Relaxed surfaces of Al3RbO6Cu2 (R-3m)

Miller indices refer to the conventional cell with roughly a = 2.9 Å, c = 52.0 Å. A slab's termination, or an adsorbate's site, needn't be the most stable one. Unless it was free, the lattice is the bulk crystal's, which may come from another functional.

A (0001) slab (6 Al, 4 Cu, 12 O and 2 Rb atoms), relaxed in r2SCAN with the first 10 atoms held:
24
Lattice="2.906 0 0 0 5.0333 0 0 0 33.4211" pbc="T T F"
Cu 0 0 13.905
Cu 1.453 2.517 13.905
O 0 0 15.763
O 1.453 2.517 15.763
Al 1.453 0.839 16.711
Al 0 3.356 16.711
O 0 1.678 17.658
O 1.453 4.194 17.658
Cu 0 1.678 19.516
Cu 1.453 4.194 19.516
Rb 0 5.01 8.145
O 1.453 0.829 10.137
O 0 3.365 10.152
Al 0 1.693 11.066
Al 1.453 4.18 11.109
O 0 0.006 12.073
O 1.453 2.509 12.071
O 0 1.672 21.348
O 1.453 4.202 21.351
Al 1.453 2.531 22.312
Al 0 5.018 22.355
O 1.453 0.848 23.284
O 0 3.346 23.269
Rb 0 1.702 25.276

A (01-18) slab (15 Al, 10 Cu, 30 O and 5 Rb atoms), relaxed in r2SCAN:
60
Lattice="2.906 0 0 0 18.7624 0 0 0 27.0706" pbc="T T F"
Rb 1.453 4.907 7.827
O 0 9.468 8.186
O 0 15.359 8.517
O 0 2.513 8.691
Al 1.453 8.47 8.717
Cu 0 11.232 8.78
O 0 7.118 8.907
Al 1.453 14.373 9.034
Cu 0 17.127 9.096
Al 1.453 1.475 9.284
O 0 13.047 9.29
O 0 0.189 9.565
O 1.453 8.618 10.527
Rb 0 4.115 10.869
Al 0 7.415 10.91
O 1.453 14.508 10.859
O 1.453 1.704 11.117
Cu 1.453 10.385 11.092
Al 0 13.307 11.226
O 1.453 6.257 11.313
Cu 1.453 16.291 11.408
Al 0 0.471 11.534
O 1.453 12.146 11.654
O 1.453 18.063 11.945
O 0 7.758 12.795
O 0 13.637 13.104
Al 1.453 6.567 13.22
O 0 0.788 13.434
Cu 0 9.517 13.38
Rb 1.453 3.08 13.535
Al 1.453 12.461 13.535
O 0 5.371 13.637
Cu 0 15.405 13.69
Al 1.453 18.356 13.851
O 0 11.285 13.967
O 0 17.164 14.276
O 1.453 6.859 15.126
O 1.453 12.776 15.416
Al 0 5.688 15.536
Cu 1.453 8.631 15.663
Al 0 11.615 15.844
O 1.453 18.665 15.757
O 1.453 4.456 15.954
Cu 1.453 14.538 15.979
Rb 0 2.044 16.202
O 1.453 10.414 16.211
Al 0 17.507 16.161
O 1.453 16.304 16.543
O 0 5.971 17.506
Al 1.453 4.685 17.786
O 0 11.875 17.78
Cu 0 7.795 17.975
Al 1.453 10.549 18.037
O 0 17.805 18.164
Cu 0 13.691 18.29
O 0 3.647 18.38
Al 1.453 16.452 18.353
O 0 9.563 18.553
O 0 15.454 18.885
Rb 1.453 1.252 19.243

A (01-15) slab (30 Al, 20 Cu, 60 O and 10 Rb atoms), relaxed in r2SCAN with the first 42 atoms held:
120
Lattice="5.812 0 0 1.453 18.0161 0 0 0 28.1375" pbc="T T F"
O 1.453 2.388 11.891
O 4.359 2.388 11.891
Al 1.453 9.831 11.948
Al 4.359 9.831 11.948
O 2.906 14.556 12.217
O 5.812 14.556 12.217
O 2.906 8.669 12.533
O 5.812 8.669 12.533
Rb 1.453 6.371 12.845
Rb 4.359 6.371 12.845
O 2.906 4.074 13.158
O 5.812 4.074 13.158
O 1.453 16.203 13.473
O 4.359 16.203 13.473
Al 1.453 2.912 13.742
Al 4.359 2.912 13.742
O 1.453 10.355 13.799
O 4.359 10.355 13.799
Cu 1.453 18.01 13.906
Cu 4.359 18.01 13.906
Al 2.906 15.087 14.069
Al 5.812 15.087 14.069
Cu 1.453 12.163 14.231
Cu 4.359 12.163 14.231
O 2.906 1.802 14.339
O 5.812 1.802 14.339
Al 2.906 9.245 14.395
Al 5.812 9.245 14.395
O 1.453 13.97 14.664
O 4.359 13.97 14.664
O 1.453 8.083 14.98
O 4.359 8.083 14.98
Rb 2.906 5.786 15.293
Rb 5.812 5.786 15.293
O 1.453 3.488 15.605
O 4.359 3.488 15.605
O 2.906 15.617 15.921
O 5.812 15.617 15.921
Al 2.906 2.326 16.19
Al 5.812 2.326 16.19
O 2.906 9.769 16.246
O 5.812 9.769 16.246
Rb 4.473 4.185 5.935
O 2.94 4.812 8.067
O 5.801 4.87 8.125
Rb 2.877 7.541 8.378
O 1.453 17.295 8.651
O 4.36 17.299 8.655
Al 1.463 4.085 8.956
Al 4.361 4.08 9.034
O 1.452 11.564 8.974
O 4.359 11.565 8.974
Cu 2.912 1.066 9.13
Cu 5.807 1.063 9.117
Al 2.906 16.414 9.337
Al 5.812 16.413 9.338
Cu 1.45 13.344 9.408
Cu 4.362 13.345 9.408
O 2.91 2.868 9.513
O 5.811 2.865 9.491
Al 5.811 10.639 9.656
Al 2.906 10.663 9.677
O 1.453 15.162 9.779
O 4.359 15.163 9.777
Rb 5.8 7.072 9.969
O 1.46 9.382 10.013
O 4.347 9.383 10.011
O 1.453 4.647 10.7
O 4.365 4.653 10.738
O 2.906 16.792 11.131
O 5.812 16.792 11.131
Al 2.901 3.514 11.345
Al 5.819 3.5 11.343
Cu 1.454 0.586 11.532
Cu 4.358 0.586 11.533
O 2.905 10.979 11.466
O 5.811 10.971 11.453
Al 1.453 15.653 11.658
Al 4.359 15.653 11.658
Cu 2.906 12.763 11.867
Cu 5.811 12.76 11.857
Cu 2.906 17.41 16.271
Cu 5.813 17.413 16.28
Al 1.453 14.52 16.479
Al 4.359 14.52 16.479
Cu 2.905 11.571 16.606
Cu 5.813 11.571 16.604
O 1.454 1.178 16.672
O 4.36 1.186 16.684
Al 1.458 8.643 16.793
Al 4.352 8.657 16.794
O 2.906 13.382 17.007
O 5.812 13.381 17.006
O 2.906 7.51 17.438
O 5.806 7.504 17.4
O 2.899 2.775 18.124
O 5.824 2.774 18.126
Rb 4.371 5.085 18.168
O 1.453 15.01 18.36
O 4.359 15.011 18.359
Al 1.453 1.494 18.461
Al 4.36 1.518 18.481
O 1.449 9.289 18.624
O 4.36 9.292 18.647
Cu 1.45 16.828 18.73
Cu 4.362 16.829 18.73
Al 2.906 13.759 18.8
Al 5.812 13.76 18.8
Cu 1.447 11.091 19.008
Cu 4.364 11.094 19.021
Al 5.81 8.077 19.104
O 2.907 0.593 19.163
O 5.812 0.592 19.163
Al 2.896 8.072 19.182
O 1.452 12.874 19.483
O 4.359 12.878 19.486
Rb 1.482 4.616 19.759
O 4.37 7.287 20.013
O 1.419 7.345 20.07
Rb 5.698 7.972 22.203

A (0 1 -1 11) slab (15 Al, 10 Cu, 30 O and 5 Rb atoms), relaxed in r2SCAN with the first 23 atoms held:
60
Lattice="2.906 0 0 1.453 19.8025 0 0 0 27.6694" pbc="T T F"
O 2.906 9.192 11.909
Cu 2.906 13.294 12.173
O 1.453 4.73 12.403
O 2.906 17.432 12.456
Al 2.906 3.507 12.707
Al 1.453 16.162 12.736
Rb 1.453 19.735 12.721
O 1.453 2.237 12.987
O 2.906 14.938 13.039
Cu 1.453 6.375 13.27
O 1.453 10.477 13.534
Al 2.906 9.248 13.835
O 1.453 8.019 14.136
Cu 1.453 12.121 14.4
O 2.906 3.557 14.63
O 1.453 16.259 14.683
Al 1.453 2.334 14.934
Rb 2.906 18.563 14.948
Al 2.906 14.989 14.962
O 2.906 1.064 15.213
O 1.453 13.766 15.266
Cu 2.906 5.202 15.496
O 2.906 9.304 15.761
Rb 2.906 3.503 6.567
O 1.453 7.082 8.087
O 1.453 4.682 8.457
Al 2.906 6.057 8.537
Cu 1.453 8.718 8.918
O 1.453 12.764 9.176
Al 2.906 11.732 9.581
O 1.453 10.399 9.684
Rb 1.453 1.137 9.76
Cu 1.453 14.414 10.015
O 1.453 18.534 10.202
O 2.906 5.849 10.315
Al 1.453 4.561 10.499
Al 2.906 17.447 10.63
O 2.906 3.371 10.729
O 1.453 16.12 10.746
Cu 2.906 7.506 11.15
O 2.906 11.616 11.407
Al 1.453 10.392 11.637
Al 1.453 8.113 16.045
O 2.906 6.885 16.269
Cu 2.906 10.984 16.545
O 1.453 2.398 16.906
O 2.906 15.131 16.874
Al 2.906 1.022 17.052
Al 1.453 13.928 17.167
O 2.906 12.633 17.312
O 2.906 19.778 17.475
Cu 1.453 4.099 17.646
O 1.453 8.144 17.999
Al 2.906 6.8 18.101
Rb 1.453 17.014 18.266
O 1.453 5.758 18.479
Cu 1.453 9.873 18.744
O 1.453 13.885 19.049
Al 2.906 12.638 19.154
O 1.453 11.507 19.541
